Relaxed crystal structures

ThCo3B2 (P6/mmm), no spin, relaxed in r2SCAN:
{"group": "P6/mmm", "cell": {"a": 5.011, "c": 3.118}, "sites": [["Th", "1a", 0, 0, 0], ["Co", "3g", 0.5, 0, 0.5], ["B", "2c", "1/3", "2/3", 0]]}
